Relaxed structures: Ru(0001) on NaF(110) (rock salt structure)

The metal film is strained to fit the substrate, and the learned potential PET-MAD placed it. DFT then relaxed the substrate's upper half and the film's two nearest planes, with the rest of the film rigid.

The substrate's slab alone (30 F and 30 Na atoms), relaxed in r2SCAN+rVV10:
60
Lattice="-6.4639 4.5707 0 -3.2319 -9.1413 0 0 0 28.1617" pbc="T T F"
F -3.232 -6.859 5.5
Na -6.463 -4.574 5.534
Na -3.231 -4.574 5.534
F -6.464 -2.288 5.5
F -3.232 -2.288 5.5
Na -6.463 -0.003 5.534
Na -3.231 -0.003 5.534
F -6.464 2.282 5.5
F -3.232 2.282 5.5
Na -6.463 4.567 5.534
Na -4.848 -6.858 7.053
F -8.079 -4.573 7.065
F -4.847 -4.573 7.065
Na -8.08 -2.288 7.053
Na -4.848 -2.288 7.053
Na -1.616 -2.288 7.053
F -8.079 -0.002 7.065
F -4.847 -0.002 7.065
F -1.615 -0.002 7.065
Na -4.848 2.283 7.053
F -3.232 -6.856 8.72
Na -6.464 -4.571 8.72
Na -3.232 -4.571 8.72
F -6.464 -2.285 8.72
F -3.232 -2.285 8.72
Na -6.464 0 8.72
Na -3.232 0 8.72
Na 0 0 8.72
F -6.464 2.285 8.72
F -3.232 2.285 8.72
Na -4.848 -6.856 10.336
F -8.08 -4.571 10.336
F -4.848 -4.571 10.336
F -1.616 -4.571 10.336
Na -8.08 -2.285 10.336
Na -4.848 -2.285 10.336
Na -1.616 -2.285 10.336
F -4.848 0 10.336
F -1.616 0 10.336
Na -4.848 2.285 10.336
F -3.234 -6.854 11.993
Na -6.465 -4.57 12.001
Na -3.233 -4.57 12.001
F -6.466 -2.284 11.993
F -3.234 -2.284 11.993
Na -6.465 0 12.001
Na -3.233 0 12.001
Na -0.001 0.001 12.001
F -6.466 2.287 11.993
F -3.234 2.287 11.993
Na -4.854 -6.857 13.523
F -8.083 -4.568 13.549
F -4.851 -4.568 13.549
F -1.619 -4.568 13.549
Na -8.086 -2.286 13.523
Na -4.854 -2.286 13.523
Na -1.622 -2.286 13.523
F -4.851 0.002 13.549
F -1.619 0.002 13.549
Na -4.854 2.284 13.523

The strained film alone (48 Ru atoms), relaxed in r2SCAN+rVV10:
48
Lattice="-6.4639 4.5707 0 -3.2319 -9.1413 0 0 0 28.1617" pbc="T T F"
Ru -4.227 -6.151 15.866
Ru -1.803 -5.008 15.866
Ru -6.382 -4.627 15.866
Ru -3.958 -3.484 15.866
Ru -8.536 -3.104 15.866
Ru -1.534 -2.342 15.866
Ru -6.112 -1.961 15.866
Ru -3.688 -0.818 15.866
Ru -1.264 0.324 15.866
Ru -5.843 0.705 15.866
Ru -3.419 1.848 15.866
Ru -5.574 3.372 15.866
Ru -5.118 -7.413 17.934
Ru -2.694 -6.27 17.934
Ru -7.273 -5.889 17.934
Ru -4.849 -4.747 17.934
Ru -9.428 -4.366 17.934
Ru -2.425 -3.604 17.934
Ru -7.004 -3.223 17.934
Ru -4.58 -2.08 17.934
Ru -2.156 -0.938 17.934
Ru -6.734 -0.557 17.934
Ru -4.31 0.586 17.934
Ru -6.465 2.109 17.934
Ru -4.23 -6.154 20.076
Ru -1.806 -5.011 20.076
Ru -6.385 -4.63 20.076
Ru -3.961 -3.488 20.076
Ru -8.54 -3.107 20.076
Ru -1.537 -2.345 20.076
Ru -6.116 -1.964 20.076
Ru -3.692 -0.822 20.076
Ru -1.268 0.321 20.076
Ru -5.846 0.702 20.076
Ru -3.422 1.845 20.076
Ru -5.577 3.368 20.076
Ru -5.128 -7.424 22.204
Ru -2.704 -6.281 22.204
Ru -7.283 -5.9 22.204
Ru -4.859 -4.757 22.204
Ru -9.437 -4.377 22.204
Ru -2.435 -3.615 22.204
Ru -7.013 -3.234 22.204
Ru -4.589 -2.091 22.204
Ru -2.165 -0.949 22.204
Ru -6.744 -0.568 22.204
Ru -4.32 0.575 22.204
Ru -6.475 2.099 22.204
